Relaxed structures from a DFT study of a free-standing 0.78 nm thick (111) film of RuAl (Pm-3m); 9 atomic layers, both faces Al-terminated, with 6.5 O atoms/nm² adsorbed in an ordered layer on the top face

They can include metastable forms, forms that only their symmetry keeps from distorting, and reference structures, such as a clean host or a free molecule. Many lattices were held, and may come from another functional.

A film (5 Al, 1 O and 4 Ru atoms), relaxed in PBEsol:
10
Lattice="4.2186 0 0 2.1093 3.6534 0 0 0 21.9" pbc="T T F"
Al 2.21 1.27 7.701
Ru 4.319 2.489 8.399
Al 0.104 0.056 9.308
Ru 2.221 1.28 10.164
Al 4.321 2.493 10.986
Ru 0.103 0.059 11.873
Al 2.248 1.299 12.672
Ru 4.354 2.516 13.664
Al 0.243 0.144 14.367
O 5.277 3.056 15.277

A film (5 Al, 1 O and 4 Ru atoms), relaxed in PBEsol:
10
Lattice="4.2186 0 0 2.1093 3.6534 0 0 0 21.9" pbc="T T F"
Al 2.181 1.244 7.638
Ru 4.292 2.461 8.335
Al 0.075 0.019 9.243
Ru 2.187 1.227 10.1
Al 4.298 2.455 10.923
Ru 0.08 0.018 11.809
Al 2.192 1.193 12.609
Ru 4.302 2.413 13.601
Al 2.194 3.506 14.302
O 4.304 1.343 15.213

A film (5 Al, 1 O and 4 Ru atoms), relaxed in r2SCAN:
10
Lattice="4.2186 0 0 2.1093 3.6534 0 0 0 21.9" pbc="T T F"
Al 2.251 1.15 7.667
Ru 4.36 2.368 8.317
Al 2.246 3.588 9.268
Ru 2.239 1.157 10.114
Al 4.357 2.369 10.938
Ru 2.249 3.586 11.836
Al 2.205 1.176 12.619
Ru 4.302 2.402 13.652
Al 4.194 0.028 14.317
O 3.342 2.955 15.256

A film (5 Al, 1 O and 4 Ru atoms), relaxed in PBEsol:
10
Lattice="4.2186 0 0 2.1093 3.6534 0 0 0 21.9" pbc="T T F"
Al 2.177 1.243 7.626
Ru 4.285 2.461 8.312
Al 0.067 0.025 9.217
Ru 2.183 1.24 10.092
Al 4.281 2.461 10.864
Ru 0.072 0.018 11.799
Al 2.195 1.189 12.698
Ru 4.311 2.405 13.392
Al 2.284 3.59 14.243
O 1.436 1.245 14.611

A film (5 Al, 1 O and 4 Ru atoms), relaxed in r2SCAN:
10
Lattice="4.2186 0 0 2.1093 3.6534 0 0 0 21.9" pbc="T T F"
Al 2.214 1.278 7.647
Ru 4.324 2.496 8.273
Al 0.105 0.06 9.202
Ru 2.215 1.278 10.089
Al 4.314 2.49 10.887
Ru 0.097 0.055 11.746
Al 2.149 1.239 12.741
Ru 4.277 2.468 13.437
Al 0.01 0.002 14.188
O 1.476 0.858 14.644
